Relaxed crystal structures

Mn3PdC (Pm-3m), relaxed in r2SCAN:
{"group": "Pm-3m", "cell": {"a": 3.989}, "sites": [["Pd", "1a", 0, 0, 0], ["Mn", "3c", 0, 0.5, 0.5], ["C", "1b", 0.5, 0.5, 0.5]]}

Mn2Rh2C (P4/mmm), relaxed in r2SCAN:
{"group": "P4/mmm", "cell": {"a": 4.042, "c": 3.94}, "sites": [["Mn", "1a", 0, 0, 0], ["Mn", "1c", 0.5, 0.5, 0], ["Rh", "2e", 0, 0.5, 0.5], ["C", "1d", 0.5, 0.5, 0.5]]}

Mn4Co4C (I4/mmm), relaxed in r2SCAN:
{"group": "I4/mmm", "cell": {"a": 5.66, "c": 6.37}, "sites": [["Mn", "4d", 0, 0.5, 0.25], ["Mn", "4e", 0, 0, 0.2936], ["Co", "8h", 0.2415, 0.2415, 0], ["C", "2a", 0, 0, 0]]}

Mn4Rh4C (I4/mmm), relaxed in r2SCAN:
{"group": "I4/mmm", "cell": {"a": 5.611, "c": 7.53}, "sites": [["Mn", "4d", 0, 0.5, 0.25], ["Mn", "4e", 0, 0, 0.2636], ["Rh", "8h", 0.2544, 0.2544, 0], ["C", "2a", 0, 0, 0]]}

Mn9Rh9C2 (P42/m), relaxed in r2SCAN:
{"group": "P4_2/m", "cell": {"a": 9.457, "c": 6.007}, "sites": [["Mn", "2b", 0.5, 0.5, 0], ["Mn", "4j", 0.1324, 0.1712, 0], ["Mn", "4j", 0.5336, 0.1697, 0], ["Mn", "4j", 0.8314, 0.1612, 0], ["Mn", "4j", 0.1641, 0.4912, 0], ["Rh", "2e", 0, 0, 0.25], ["Rh", "8k", 0.3339, 0.0138, 0.2436], ["Rh", "8k", 0.3394, 0.3263, 0.2437], ["C", "4j", 0.3312, 0.1714, 0]]}

Mn9Pd9C2 (P42/m), relaxed in r2SCAN:
{"group": "P4_2/m", "cell": {"a": 9.933, "c": 5.743}, "sites": [["Mn", "2b", 0.5, 0.5, 0], ["Mn", "4j", 0.1416, 0.173, 0], ["Mn", "4j", 0.5325, 0.1669, 0], ["Mn", "4j", 0.8292, 0.1562, 0], ["Mn", "4j", 0.1649, 0.4823, 0], ["Pd", "2e", 0, 0, 0.25], ["Pd", "8k", 0.3356, 0.0184, 0.2517], ["Pd", "8k", 0.3441, 0.328, 0.2527], ["C", "4j", 0.3378, 0.1745, 0]]}

Mn4Rh5C (P42/m), relaxed in r2SCAN:
{"group": "P4_2/m", "cell": {"a": 9.672, "c": 5.703}, "sites": [["Rh", "2b", 0.5, 0.5, 0], ["Mn", "4j", 0.1378, 0.1779, 0], ["Mn", "4j", 0.5443, 0.167, 0], ["Mn", "4j", 0.8259, 0.1514, 0], ["Mn", "4j", 0.166, 0.4744, 0], ["Rh", "2e", 0, 0, 0.25], ["Rh", "8k", 0.3361, 0.0257, 0.2529], ["Rh", "8k", 0.348, 0.3211, 0.2524], ["C", "4j", 0.3401, 0.1749, 0]]}

Mn4Fe4C (I4/mmm), relaxed in r2SCAN:
{"group": "I4/mmm", "cell": {"a": 5.135, "c": 7.746}, "sites": [["Mn", "4d", 0, 0.5, 0.25], ["Mn", "4e", 0, 0, 0.2533], ["Fe", "8h", 0.2641, 0.2641, 0], ["C", "2a", 0, 0, 0]]}

Mn7Co11C2 (P42/m), relaxed in r2SCAN:
{"group": "P4_2/m", "cell": {"a": 8.958, "c": 5.638}, "sites": [["Mn", "2b", 0.5, 0.5, 0], ["Mn", "4j", 0.1293, 0.1717, 0], ["Mn", "4j", 0.541, 0.1689, 0], ["Co", "4j", 0.8331, 0.1616, 0], ["Mn", "4j", 0.1628, 0.4887, 0], ["Co", "2e", 0, 0, 0.25], ["Co", "8k", 0.3275, 0.0162, 0.2427], ["Co", "8k", 0.3374, 0.3215, 0.2473], ["C", "4j", 0.3357, 0.1735, 0]]}

Mn6Ru2C (I4/mmm), relaxed in r2SCAN:
{"group": "I4/mmm", "cell": {"a": 5.682, "c": 7.279}, "sites": [["Mn", "4d", 0, 0.5, 0.25], ["Ru", "4e", 0, 0, 0.2751], ["Mn", "8h", 0.25, 0.25, 0], ["C", "2a", 0, 0, 0]]}
